Relaxed point defects in AlSc2Cu3O6 (P63/mcm)

Each is one defect in a periodic cell, named by the atoms that it adds and removes. Nearby atoms may have rearranged, and its site needn't be the most stable one. Unless it was free, the lattice is the bulk crystal's, which may come from another functional.

O in place of one Al atom (Al7Cu24O49Sc16, charge -3), loosely relaxed in r2SCAN:
96
Lattice="10.7296 0 0 5.3648 9.2921 0 0 0 11.3132" pbc="T T T"
Sc 2.677 1.524 0.017
Al 8.042 4.654 0.005
Sc 13.436 7.734 0.019
O 10.088 1.107 0.439
O 7.018 0.007 1.007
O 4.606 1.428 0.986
O 12.58 3.218 1.007
O 7.177 3.259 0.99
O 4.317 4.602 0.997
O 9.683 4.706 0.989
O 12.554 6.016 0.985
O 7.227 6.065 1.009
O 9.95 7.854 0.997
O 4.367 7.558 1.118
O 7.366 9.289 1.119
O 9.509 2.115 1.386
Cu 4.564 1.411 2.805
Cu 1.868 3.207 2.826
Cu 7.2 3.204 2.815
Cu 4.354 4.63 2.813
Cu 9.716 4.665 2.814
Cu 12.581 6.041 2.803
Cu 7.232 6.051 2.829
Cu 9.91 7.834 2.814
Cu 12.386 9.287 2.826
Cu 4.486 7.69 2.875
Cu 7.194 9.254 2.877
Cu 9.767 1.646 3.058
O 4.563 1.39 4.645
O 12.598 6.028 4.643
O 1.874 3.197 4.664
O 7.255 3.175 4.663
O 4.346 4.621 4.655
O 9.716 4.611 4.662
O 7.241 6.029 4.668
O 4.584 7.823 4.684
O 9.93 7.833 4.656
O 7.027 9.247 4.686
O 12.388 9.282 4.664
O 9.926 1.377 4.795
Sc 2.708 1.517 5.628
Sc 5.382 3.066 5.62
Al 2.702 4.616 5.643
Al 8.066 4.612 5.642
Sc 8.069 7.709 5.644
Sc 13.426 7.706 5.592
Al 10.746 9.26 5.643
Sc 8.052 1.513 5.731
Sc 10.757 3.077 5.693
Sc 5.383 6.157 5.677
Sc 10.749 6.165 5.652
Al 5.397 9.235 5.675
O 0.866 1.38 6.599
O 6.176 1.398 6.64
O 3.53 3.193 6.626
O 6.42 4.602 6.634
O 11.795 4.628 6.639
O 3.509 6.041 6.624
O 8.889 6.039 6.634
O 6.219 7.825 6.633
O 11.576 7.837 6.626
O 14.466 9.216 6.6
O 9.109 9.26 6.625
O 8.884 3.21 6.653
Cu 1.058 1.615 8.37
Cu 6.296 7.681 8.446
Cu 14.166 9.178 8.37
Cu 6.201 1.391 8.476
Cu 3.506 3.186 8.475
Cu 8.859 3.243 8.484
Cu 11.788 4.608 8.475
Cu 6.403 4.659 8.476
Cu 3.502 6.056 8.466
Cu 8.853 6.081 8.475
Cu 11.588 7.851 8.476
Cu 9.102 9.281 8.467
O 1.158 1.793 10.102
O 13.958 9.185 10.102
O 6.333 7.614 10.214
O 6.166 1.426 10.296
O 8.856 3.244 10.3
O 3.556 3.257 10.303
O 6.414 4.624 10.297
O 11.776 4.665 10.294
O 3.494 6.045 10.289
O 8.882 6.049 10.296
O 11.496 7.841 10.304
O 9.111 9.287 10.292
Sc 8.094 1.494 11.232
Sc 10.754 3.028 11.233
Sc 5.377 3.102 11.299
Al 2.688 4.631 11.301
Sc 5.36 6.247 11.302
Sc 10.719 6.186 11.296
Sc 8.003 7.772 11.304
Al 10.739 9.279 11.302

O in place of one Al atom (Al7Cu24O49Sc16, charge -5), loosely relaxed in r2SCAN:
96
Lattice="10.7296 0 0 5.3648 9.2921 0 0 0 11.3132" pbc="T T T"
Sc 8.075 1.52 0.035
Sc 10.735 3.056 0.015
Al 2.702 4.644 0.029
Al 8.054 4.634 0.027
Sc 13.501 7.766 0.043
Al 10.714 9.274 0.026
Sc 2.61 1.474 0.061
Sc 5.337 3.102 0.103
Sc 10.736 6.221 0.137
O 7.212 6.101 0.887
O 4.562 1.404 1.048
O 4.316 4.636 1.02
O 9.906 7.88 1.018
O 9.76 1.682 1.128
O 1.871 3.218 1.054
O 7.219 3.236 1.075
O 9.68 4.644 1.082
O 12.604 6.04 1.051
O 4.399 7.446 1.112
O 7.434 9.189 1.104
O 12.363 9.274 1.053
Cu 7.193 6.186 2.737
Cu 4.328 4.711 2.845
Cu 9.796 7.924 2.841
Cu 4.527 1.438 2.864
Cu 9.805 1.629 2.897
Cu 7.218 3.221 2.882
Cu 12.554 3.266 2.864
Cu 9.69 4.589 2.886
Cu 12.642 6.111 2.865
Cu 4.469 7.634 2.863
Cu 7.241 9.192 2.856
Cu 12.345 9.29 2.863
O 7.232 6.141 4.619
O 1.625 0.003 4.669
O 6.978 0.009 4.699
O 4.575 1.506 4.705
O 9.913 1.497 4.711
O 7.163 3.28 4.715
O 12.525 3.297 4.699
O 4.307 4.641 4.701
O 9.681 4.645 4.718
O 12.574 6.126 4.706
O 9.857 7.921 4.699
O 15.207 7.929 4.672
Sc 2.662 1.593 5.537
Sc 8.021 1.594 5.598
Sc 5.354 6.252 5.567
Al 5.339 0.046 5.677
Al 10.711 0.035 5.653
Al 8.019 4.702 5.655
Al 13.388 4.688 5.679
Sc 10.689 6.241 5.667
Sc 10.708 3.136 5.819
Sc 7.995 7.784 5.782
Sc 13.391 7.788 5.757
Sc 5.348 3.157 5.884
O 3.69 0.083 6.636
O 9.064 0.075 6.617
O 0.846 1.438 6.614
O 6.389 4.762 6.639
O 8.855 6.102 6.641
O 14.244 6.094 6.641
O 6.202 1.431 6.686
O 3.426 3.238 6.675
O 8.804 3.254 6.678
O 11.756 4.721 6.69
O 6.109 7.924 6.65
O 11.505 7.906 6.676
Cu 9.039 0.009 8.46
Cu 3.719 0.123 8.466
Cu 0.868 1.455 8.456
Cu 6.165 1.498 8.539
Cu 3.5 3.208 8.529
Cu 8.827 3.258 8.522
Cu 6.43 4.647 8.513
Cu 11.702 4.754 8.546
Cu 8.927 6.018 8.521
Cu 14.177 6.097 8.469
Cu 11.515 7.839 8.529
Cu 6.014 8.136 8.582
O 7.01 6.512 9.123
O 8.668 0.021 10.205
O 11.743 1.787 10.202
O 3.74 0.025 10.273
O 8.869 3.209 10.344
O 14.206 6.059 10.278
O 6.134 1.427 10.369
O 3.528 3.235 10.356
O 6.406 4.435 10.366
O 11.786 4.7 10.376
O 9.064 5.949 10.378
O 11.519 7.849 10.356
O 5.972 8.219 10.457
Sc 7.892 7.723 10.942
Sc 5.456 6.326 10.976

O in place of one Al atom (Al7Cu24O49Sc16, charge -2, atomic moments summing to 1.1 μB), loosely relaxed in r2SCAN:
96
Lattice="10.7296 0 0 5.3648 9.2921 0 0 0 11.3132" pbc="T T T"
Sc 2.676 1.519 0.035
Al 8.043 4.652 0.002
Sc 13.439 7.734 0.037
O 10.092 1.103 0.426
O 7.019 0.011 1.008
O 4.606 1.427 0.987
O 12.577 3.218 1.007
O 7.181 3.254 0.987
O 4.315 4.601 0.996
O 9.685 4.7 0.985
O 12.555 6.016 0.988
O 7.229 6.061 1.005
O 9.952 7.855 0.996
O 4.374 7.555 1.123
O 7.363 9.283 1.125
O 9.516 2.099 1.381
Cu 7.018 -0.001 2.825
Cu 4.564 1.406 2.805
Cu 1.867 3.212 2.824
Cu 7.213 3.202 2.81
Cu 4.348 4.634 2.812
Cu 9.712 4.653 2.809
Cu 7.233 6.048 2.824
Cu 12.588 6.039 2.806
Cu 9.913 7.84 2.813
Cu 4.496 7.686 2.878
Cu 7.193 9.247 2.88
Cu 9.775 1.638 3.056
O 4.566 1.393 4.645
O 12.593 6.027 4.646
O 1.873 3.202 4.66
O 7.25 3.18 4.658
O 4.343 4.624 4.653
O 9.713 4.615 4.656
O 7.239 6.03 4.662
O 4.585 7.826 4.687
O 9.93 7.836 4.654
O 7.026 9.249 4.688
O 12.386 9.282 4.662
O 9.929 1.375 4.794
Sc 2.709 1.521 5.615
Sc 5.379 3.073 5.622
Al 2.702 4.617 5.646
Al 8.064 4.615 5.641
Sc 8.069 7.704 5.641
Sc 13.427 7.705 5.58
Al 10.745 9.261 5.645
Sc 8.055 1.519 5.711
Sc 10.751 3.078 5.679
Sc 5.384 6.157 5.678
Sc 10.742 6.168 5.655
Al 5.395 9.239 5.682
O 0.871 1.387 6.609
O 6.181 1.399 6.642
O 3.525 3.192 6.636
O 6.42 4.602 6.638
O 11.792 4.626 6.643
O 3.507 6.042 6.632
O 8.886 6.04 6.639
O 6.218 7.828 6.635
O 11.579 7.841 6.634
O 14.458 9.218 6.609
O 9.107 9.263 6.631
O 8.882 3.211 6.651
Cu 1.103 1.637 8.372
Cu 6.302 7.671 8.444
Cu 14.124 9.149 8.372
Cu 6.194 1.395 8.476
Cu 3.49 3.186 8.482
Cu 8.853 3.253 8.48
Cu 11.788 4.615 8.477
Cu 6.403 4.663 8.477
Cu 3.498 6.053 8.471
Cu 8.846 6.082 8.478
Cu 11.598 7.868 8.481
Cu 9.101 9.277 8.47
O 1.16 1.781 10.101
O 13.969 9.178 10.1
O 6.333 7.614 10.208
O 6.165 1.424 10.291
O 8.857 3.243 10.293
O 3.554 3.254 10.304
O 6.412 4.622 10.296
O 11.777 4.663 10.292
O 3.493 6.046 10.29
O 8.884 6.05 10.297
O 11.499 7.843 10.303
O 9.112 9.288 10.288
Sc 8.094 1.497 11.231
Sc 10.751 3.029 11.233
Sc 5.379 3.102 11.302
Al 2.687 4.631 11.303
Sc 5.363 6.248 11.298
Sc 10.719 6.186 11.299
Sc 8 7.772 11.302
Al 10.74 9.28 11.304

O in place of one Al atom (Al7Cu24O49Sc16, charge -4, atomic moments summing to 1 μB), relaxed in r2SCAN:
96
Lattice="10.7296 0 0 5.3648 9.2921 0 0 0 11.3132" pbc="T T T"
Al 5.326 0.012 0.047
Al 13.364 4.649 0.017
Al 8.014 4.656 0.044
Sc 2.596 1.518 0.124
Sc 8.062 1.521 0.06
Sc 10.676 6.206 0.084
Sc 5.326 6.247 0.154
O 4.568 1.471 1.036
O 7.156 3.256 1.027
O 12.536 3.251 1.041
O 4.266 4.587 1.036
O 9.658 4.647 1.026
O 12.536 6.054 1.023
O 9.887 7.873 1.039
O 12.327 9.28 1.03
O 9.743 1.71 1.12
O 7.227 6.092 1.061
O 14.996 7.619 1.139
O 7.334 9.227 1.169
Cu 4.58 1.512 2.844
Cu 9.697 4.568 2.837
Cu 12.612 6.111 2.848
Cu 9.844 1.578 2.885
Cu 7.162 3.25 2.852
Cu 12.517 3.278 2.86
Cu 4.287 4.587 2.859
Cu 7.304 6.175 2.894
Cu 15.07 7.784 2.888
Cu 9.769 7.908 2.876
Cu 7.204 9.159 2.949
Cu 12.359 9.246 2.851
O 4.613 1.517 4.663
O 9.955 1.458 4.699
O 7.16 3.28 4.69
O 12.536 3.267 4.694
O 4.305 4.601 4.698
O 9.696 4.567 4.661
O 7.286 6.137 4.743
O 12.618 6.109 4.689
O 9.814 7.932 4.734
O 15.169 7.916 4.683
O 12.355 9.254 4.686
O 7.013 9.197 4.777
Sc 2.68 1.541 5.495
Sc 8.04 1.572 5.521
Sc 5.37 6.224 5.492
Sc 10.679 6.221 5.5
Al 5.36 0.034 5.657
Al 10.703 0.001 5.668
Al 8.047 4.663 5.67
Al 13.393 4.661 5.692
Sc 5.349 3.122 5.842
Sc 10.724 3.113 5.831
Sc 13.392 7.747 5.824
Sc 8.022 7.782 6.201
O 9.047 0.081 6.631
O 3.804 0.226 6.646
O 0.856 1.405 6.646
O 6.256 1.43 6.665
O 3.438 3.209 6.674
O 8.811 3.192 6.655
O 6.39 4.719 6.679
O 11.75 4.721 6.662
O 8.98 5.952 6.654
O 3.532 6.05 6.667
O 5.944 7.825 6.654
O 11.491 7.861 6.668
O 7.962 7.921 8.251
Cu 8.931 0.004 8.446
Cu 3.792 0.175 8.516
Cu 6.172 1.407 8.511
Cu 11.632 1.571 8.462
Cu 3.44 3.173 8.518
Cu 8.845 3.277 8.501
Cu 6.367 4.704 8.524
Cu 11.659 4.711 8.508
Cu 8.962 5.997 8.528
Cu 3.568 6.083 8.51
Cu 6.007 7.719 8.511
Cu 11.497 7.847 8.512
O 8.72 0.034 10.204
O 0.996 1.673 10.232
O 6.137 1.439 10.336
O 3.475 3.241 10.343
O 8.811 3.225 10.331
O 11.729 4.697 10.337
O 14.211 6.044 10.333
O 6.153 7.604 10.302
O 11.455 7.86 10.337
O 3.727 0.08 10.364
O 6.375 4.646 10.351
O 8.866 6.027 10.375
Sc 7.938 7.788 11.177
Sc 10.697 3.039 11.269
Sc 5.33 3.107 11.28
Sc 13.411 7.769 11.259

Cu in place of one O atom (Al8Cu25O47Sc16, charge +1), loosely relaxed in r2SCAN:
96
Lattice="10.7296 0 0 5.3648 9.2921 0 0 0 11.3132" pbc="T T T"
Al 2.672 4.622 0.005
Sc 5.353 6.144 0.006
Al 10.716 9.262 0.002
Sc 8 1.528 0.057
Sc 10.734 6.147 0.089
Sc 2.703 1.553 0.198
O 7.241 6.05 0.95
O 4.62 1.43 1.019
O 9.882 1.382 0.957
O 7.186 3.212 0.967
O 12.542 3.246 1.032
O 4.332 4.61 0.981
O 9.677 4.573 0.983
O 12.615 6.065 0.986
O 9.873 7.834 0.963
O 15.232 7.851 0.981
O 12.367 9.217 0.974
Cu 6.451 8.366 1.892
Cu 10.029 1.39 2.8
Cu 7.169 3.238 2.799
Cu 4.346 4.621 2.816
Cu 9.689 4.587 2.814
Cu 7.265 6.095 2.791
Cu 12.655 6.124 2.819
Cu 14.997 7.831 2.836
Cu 9.768 7.909 2.803
Cu 12.393 9.197 2.807
Cu 2.21 0.626 2.941
Cu 4.552 1.449 2.856
Cu 1.85 3.169 2.867
O 9.956 1.44 4.639
O 7.208 3.244 4.626
O 4.326 4.642 4.649
O 9.694 4.637 4.64
O 7.232 6.098 4.626
O 12.601 6.079 4.645
O 9.886 7.894 4.642
O 15.259 7.884 4.647
O 12.367 9.283 4.635
O 1.683 0.065 4.74
O 4.519 1.44 4.688
O 1.871 3.21 4.699
Sc 8.055 1.561 5.57
Al 8.047 4.658 5.632
Sc 5.365 6.21 5.618
Sc 10.723 6.206 5.603
Al 0.016 0.023 5.655
Al 5.364 0.006 5.651
Sc 5.37 3.11 5.672
Sc 10.73 3.109 5.691
Al 13.416 4.658 5.657
Sc 8.04 7.773 5.652
Sc 13.411 7.753 5.68
Sc 2.679 1.559 5.797
O 9.08 0.032 6.614
O 6.214 1.427 6.625
O 8.848 3.219 6.627
O 6.408 4.675 6.623
O 11.764 4.677 6.649
O 3.516 6.082 6.637
O 8.875 6.075 6.623
O 11.542 7.864 6.629
O 11.523 1.454 6.735
O 3.525 3.263 6.693
O 6.168 7.869 6.655
O 9.108 9.286 6.694
Cu 9.012 0.032 8.432
Cu 3.676 0.031 8.524
Cu 6.223 1.407 8.458
Cu 3.475 3.188 8.522
Cu 8.835 3.171 8.459
Cu 6.39 4.657 8.451
Cu 11.746 4.671 8.484
Cu 8.912 6.04 8.45
Cu 3.516 6.055 8.463
Cu 11.516 7.819 8.459
Cu 6.192 7.874 8.492
Cu 0.902 1.375 8.567
O 6.183 1.377 10.296
O 8.846 3.165 10.299
O 6.399 4.643 10.284
O 11.759 4.63 10.322
O 3.514 6.021 10.296
O 8.909 5.996 10.288
O 11.489 7.817 10.294
O 6.163 7.886 10.347
O 14.373 9.287 10.261
O 3.669 0.044 10.37
O 0.902 1.321 10.428
O 3.448 3.154 10.361
Sc 8.098 7.662 11.133
Sc 5.355 3.072 11.216
Sc 13.356 7.7 11.194
Al 15.946 9.285 11.188
Sc 10.719 3.063 11.255
Al 8.044 4.596 11.285

Cu in place of one O atom (Al8Cu25O47Sc16, charge +3), loosely relaxed in r2SCAN:
96
Lattice="10.7296 0 0 5.3648 9.2921 0 0 0 11.3132" pbc="T T T"
Sc 8 1.541 0.067
Sc 5.367 6.204 0.09
Sc 10.763 6.159 0.113
O 15.189 7.915 0.932
O 9.926 1.363 0.961
O 4.589 1.476 0.95
O 1.872 3.217 0.99
O 7.195 3.239 0.967
O 4.352 4.619 0.966
O 9.7 4.579 0.986
O 7.3 6.099 0.953
O 12.642 6.088 0.977
O 9.812 7.873 0.965
O 12.347 9.23 0.965
Cu 9.963 1.356 2.797
Cu 4.759 1.612 2.773
Cu 1.91 3.139 2.823
Cu 7.138 3.23 2.797
Cu 4.371 4.589 2.798
Cu 9.693 4.595 2.81
Cu 7.32 6.043 2.786
Cu 12.673 6.144 2.803
Cu 9.709 7.933 2.796
Cu 14.917 7.883 2.759
Cu 12.4 9.219 2.793
Cu 2.684 0.697 3.125
Cu 6.465 8.252 3.097
O 1.658 0.019 4.648
O 4.496 1.446 4.606
O 9.943 1.433 4.628
O 7.21 3.242 4.618
O 9.686 4.634 4.628
O 4.329 4.656 4.624
O 7.234 6.104 4.621
O 12.595 6.08 4.622
O 9.851 7.896 4.629
O 15.273 7.88 4.587
O 12.355 9.286 4.614
O 1.868 3.196 4.656
Al 5.355 0.01 5.616
Sc 8.042 1.56 5.58
Sc 5.37 3.119 5.638
Al 8.047 4.647 5.63
Al 13.41 4.664 5.62
Sc 5.354 6.199 5.633
Sc 10.726 6.198 5.585
Al 10.71 0.028 5.663
Sc 10.721 3.113 5.665
Sc 8.054 7.737 5.749
Sc 13.395 7.748 5.659
Sc 2.673 1.597 5.821
O 9.066 0.015 6.585
O 6.182 1.432 6.599
O 8.848 3.211 6.622
O 3.521 3.269 6.64
O 6.405 4.673 6.617
O 11.766 4.668 6.625
O 8.882 6.057 6.623
O 14.238 6.087 6.62
O 11.527 7.867 6.607
O 3.731 0.02 6.657
O 11.532 1.429 6.695
O 6.157 7.889 6.658
Cu 8.974 0.052 8.396
Cu 6.219 1.426 8.441
Cu 8.959 6.003 8.443
Cu 11.489 7.823 8.445
Cu 3.692 0.045 8.486
Cu 0.894 1.346 8.539
Cu 8.846 3.159 8.459
Cu 3.505 3.255 8.455
Cu 6.404 4.7 8.451
Cu 11.753 4.688 8.468
Cu 3.542 6.073 8.452
Cu 6.179 7.913 8.518
O 8.964 0.037 10.217
O 3.68 0.036 10.326
O 6.194 1.405 10.282
O 3.506 3.248 10.28
O 8.864 3.162 10.305
O 11.778 4.645 10.319
O 6.433 4.726 10.29
O 8.969 5.97 10.272
O 3.557 6.058 10.29
O 11.455 7.825 10.289
O 0.894 1.304 10.419
O 6.199 7.948 10.408
Sc 8.143 7.605 11.028
Sc 13.343 7.716 11.131
Al 15.871 9.288 11.139
Sc 2.775 1.67 11.241
Sc 5.419 3.137 11.162
Sc 10.737 3.076 11.255
Al 8.073 4.604 11.281
Al 2.698 4.668 11.304
Al 10.715 9.285 11.294

Cu in place of one O atom (Al8Cu25O47Sc16, charge -1), loosely relaxed in r2SCAN:
96
Lattice="10.7296 0 0 5.3648 9.2921 0 0 0 11.3132" pbc="T T T"
Sc 8.005 1.518 0.134
Sc 5.339 6.122 0.098
Sc 10.705 6.145 0.164
Sc 2.676 1.53 0.422
O 7.259 6.012 0.949
O 4.69 1.444 0.97
O 9.907 1.39 0.969
O 7.159 3.209 0.969
O 12.471 3.314 0.982
O 9.667 4.535 0.981
O 4.309 4.568 0.988
O 12.617 6.085 0.977
O 15.134 7.828 0.969
O 9.838 7.852 0.97
O 12.363 9.183 0.97
Cu 6.479 8.248 1.859
Cu 10.12 1.401 2.808
Cu 4.295 1.576 2.848
Cu 7.12 3.257 2.806
Cu 4.312 4.502 2.828
Cu 9.669 4.549 2.813
Cu 7.325 6.078 2.797
Cu 12.684 6.146 2.811
Cu 14.987 7.86 2.829
Cu 9.687 7.983 2.809
Cu 12.394 9.173 2.806
Cu 2.14 0.561 2.932
Cu 2.064 2.918 2.855
O 7.194 3.276 4.638
O 9.698 4.618 4.641
O 7.279 6.12 4.636
O 12.638 6.133 4.644
O 15.231 7.902 4.648
O 12.397 9.263 4.639
O 4.689 1.497 4.721
O 10.002 1.464 4.652
O 12.517 3.353 4.719
O 4.335 4.615 4.662
O 9.858 7.939 4.651
O 7.01 9.223 4.745
Sc 2.705 1.595 5.418
Sc 8.077 1.58 5.483
Sc 5.381 6.214 5.516
Sc 10.726 6.226 5.495
Al 8.062 4.671 5.634
Al 0.032 0.023 5.675
Al 5.384 0.039 5.664
Al 13.412 4.678 5.672
Sc 5.376 3.106 5.801
Sc 10.771 3.124 5.79
Sc 8.052 7.804 5.788
Sc 13.421 7.769 5.751
O 9.097 0.073 6.621
O 8.837 3.218 6.63
O 6.426 4.727 6.631
O 3.553 6.078 6.637
O 8.921 6.067 6.629
O 11.52 7.868 6.628
O 3.742 0.084 6.678
O 0.873 1.439 6.701
O 6.306 1.416 6.656
O 3.481 3.235 6.677
O 11.753 4.775 6.667
O 6.125 7.831 6.678
Cu 9.029 0.081 8.443
Cu 3.646 0.139 8.519
Cu 0.992 1.349 8.546
Cu 6.322 1.383 8.471
Cu 3.412 3.124 8.512
Cu 8.793 3.145 8.461
Cu 6.398 4.716 8.457
Cu 11.709 4.788 8.485
Cu 3.562 6.034 8.464
Cu 8.97 6.004 8.456
Cu 6.106 7.801 8.502
Cu 11.465 7.794 8.458
O 9.022 0.016 10.269
O 6.235 1.349 10.288
O 8.818 3.142 10.298
O 6.386 4.653 10.284
O 11.727 4.694 10.303
O 3.526 5.999 10.294
O 8.914 5.976 10.291
O 6.111 7.83 10.341
O 11.446 7.802 10.293
O 3.652 0.059 10.37
O 0.918 1.296 10.42
O 3.417 3.146 10.354
Sc 5.321 3.038 11.147
Sc 8.071 7.68 11.075
Sc 13.347 7.695 11.127
Sc 10.746 3.05 11.187
Al 15.969 9.267 11.218
Al 8.034 4.577 11.281
Al 13.378 4.61 11.302
Al 10.703 9.266 11.307

Cu in place of one O atom (Al8Cu25O47Sc16, charge -3), loosely relaxed in r2SCAN:
96
Lattice="10.7296 0 0 5.3648 9.2921 0 0 0 11.3132" pbc="T T T"
Sc 7.991 1.474 0.018
Sc 10.682 6.115 0.031
Al 16.007 9.217 0.023
Sc 5.34 6.124 0.079
Sc 2.6 1.429 0.528
O 7.148 3.135 0.938
O 7.193 5.882 0.911
O 12.574 6.03 0.942
O 12.352 9.176 0.93
O 4.673 1.387 1.01
O 9.762 1.413 0.961
O 12.47 3.306 1.016
O 9.639 4.548 0.957
O 4.289 4.554 0.99
O 9.959 7.758 0.955
O 15.064 7.751 0.964
Cu 6.811 8.713 1.894
Cu 10.708 1.28 2.734
Cu 7.297 6.445 2.75
Cu 9.065 8.166 2.714
Cu 7.074 3.191 2.774
Cu 4.305 4.557 2.828
Cu 9.691 4.602 2.784
Cu 12.628 5.986 2.781
Cu 4.565 7.853 2.789
Cu 12.343 9.277 2.76
Cu 4.618 1.487 2.87
Cu 12.557 3.188 2.892
Cu 2.339 0.884 3.251
O 7.034 0.05 4.59
O 9.963 1.462 4.646
O 7.227 3.246 4.607
O 9.703 4.676 4.611
O 7.179 6.042 4.623
O 12.607 6.076 4.616
O 4.613 7.905 4.627
O 10.01 7.908 4.615
O 4.521 1.454 4.748
O 4.337 4.674 4.667
O 1.924 3.244 4.786
O 1.66 0.185 4.936
Sc 8.071 7.804 5.343
Sc 13.443 7.77 5.516
Al 5.39 0.014 5.647
Sc 8.098 1.586 5.555
Sc 5.379 3.115 5.613
Sc 10.759 3.13 5.598
Al 8.054 4.685 5.607
Sc 10.722 6.255 5.605
Al 10.745 0.06 5.719
Al 13.428 4.69 5.677
Sc 5.407 6.234 5.683
Sc 2.695 1.574 6.011
O 9.074 0.013 6.607
O 6.254 1.444 6.614
O 8.87 3.261 6.598
O 6.423 4.65 6.623
O 11.765 4.725 6.641
O 8.864 6.126 6.569
O 14.235 6.139 6.616
O 11.637 7.896 6.596
O 6.188 7.876 6.661
O 9.149 9.252 6.723
O 11.468 1.548 6.82
O 3.582 3.328 6.751
Cu 6.23 1.392 8.439
Cu 8.834 3.197 8.433
Cu 6.367 4.631 8.446
Cu 8.869 6.058 8.409
Cu 11.583 7.815 8.419
Cu 14.4 9.249 8.44
Cu 11.703 4.695 8.459
Cu 3.519 6.083 8.45
Cu 6.165 7.782 8.489
Cu 3.647 0.001 8.572
Cu 0.889 1.44 8.641
Cu 3.462 3.159 8.573
O 8.855 5.958 10.247
O 11.473 7.785 10.234
O 6.145 1.321 10.255
O 8.815 3.138 10.263
O 6.334 4.564 10.262
O 11.718 4.6 10.275
O 3.502 5.954 10.274
O 6.119 7.774 10.322
O 14.417 9.235 10.265
O 3.387 3.087 10.395
O 8.977 9.284 10.425
O 0.879 1.301 10.472
Sc 5.282 3.001 11.194
Sc 13.346 7.654 11.154
Sc 10.694 2.999 11.274
Al 7.996 4.538 11.252
Al 13.359 4.571 11.29
Sc 8.035 7.623 11.281
Al 10.681 9.204 11.299

Cu in place of one O atom (Al8Cu25O47Sc16, charge +2, atomic moments summing to 0.8 μB), loosely relaxed in r2SCAN:
96
Lattice="10.7296 0 0 5.3648 9.2921 0 0 0 11.3132" pbc="T T T"
Al 2.682 4.641 0.012
Sc 5.362 6.152 0.004
Al 10.719 9.271 -0.001
Sc 8.003 1.536 0.063
Sc 2.732 1.599 0.092
Sc 10.744 6.152 0.103
O 7.26 6.083 0.948
O 4.601 1.44 1.005
O 9.911 1.37 0.958
O 7.195 3.224 0.973
O 12.563 3.236 1.023
O 4.344 4.62 0.981
O 9.685 4.577 0.986
O 12.623 6.073 1.002
O 4.55 7.882 0.996
O 9.846 7.85 0.963
O 12.362 9.228 0.987
Cu 6.417 8.306 2.006
Cu 10.07 1.344 2.795
Cu 4.55 1.465 2.836
Cu 7.161 3.243 2.804
Cu 4.35 4.619 2.817
Cu 9.687 4.593 2.815
Cu 7.284 6.084 2.791
Cu 12.669 6.131 2.833
Cu 14.949 7.837 2.847
Cu 9.708 7.942 2.798
Cu 12.389 9.193 2.816
Cu 1.872 3.158 2.858
Cu 2.243 0.64 2.997
O 9.952 1.428 4.629
O 7.204 3.235 4.627
O 4.32 4.641 4.645
O 9.688 4.629 4.637
O 7.224 6.089 4.622
O 9.869 7.887 4.632
O 12.358 9.274 4.636
O 1.666 0.043 4.722
O 4.505 1.434 4.668
O 1.867 3.198 4.689
O 12.596 6.075 4.654
O 15.24 7.873 4.654
Al 5.353 0 5.644
Sc 8.047 1.552 5.577
Al 8.041 4.65 5.632
Sc 5.356 6.203 5.624
Sc 10.716 6.197 5.604
Al 10.732 0.012 5.653
Sc 5.362 3.105 5.666
Sc 10.724 3.103 5.686
Al 13.41 4.651 5.656
Sc 13.4 7.745 5.702
Sc 8.032 7.754 5.667
Sc 2.674 1.56 5.812
O 9.073 0.03 6.616
O 6.199 1.423 6.62
O 8.845 3.209 6.624
O 6.401 4.665 6.621
O 11.759 4.666 6.649
O 3.51 6.072 6.645
O 8.869 6.065 6.621
O 11.523 7.858 6.633
O 11.52 1.441 6.721
O 3.518 3.255 6.687
O 6.161 7.866 6.661
O 9.098 9.281 6.684
Cu 8.993 0.03 8.432
Cu 6.397 4.659 8.45
Cu 8.918 6.029 8.445
Cu 3.681 0.029 8.512
Cu 6.225 1.408 8.456
Cu 3.486 3.204 8.512
Cu 8.84 3.159 8.457
Cu 11.749 4.67 8.487
Cu 3.517 6.064 8.472
Cu 11.511 7.819 8.465
Cu 6.189 7.888 8.5
Cu 0.899 1.367 8.552
O 6.19 1.386 10.301
O 3.473 3.186 10.348
O 8.854 3.159 10.302
O 11.77 4.64 10.331
O 6.416 4.662 10.288
O 3.522 6.044 10.308
O 8.934 5.982 10.28
O 11.494 7.821 10.307
O 14.353 9.29 10.262
O 3.68 0.045 10.354
O 0.9 1.318 10.419
O 6.175 7.911 10.365
Sc 8.123 7.639 11.073
Al 10.559 0 11.155
Sc 5.383 3.09 11.22
Sc 10.726 3.074 11.25
Sc 13.353 7.707 11.209
Al 8.058 4.597 11.285
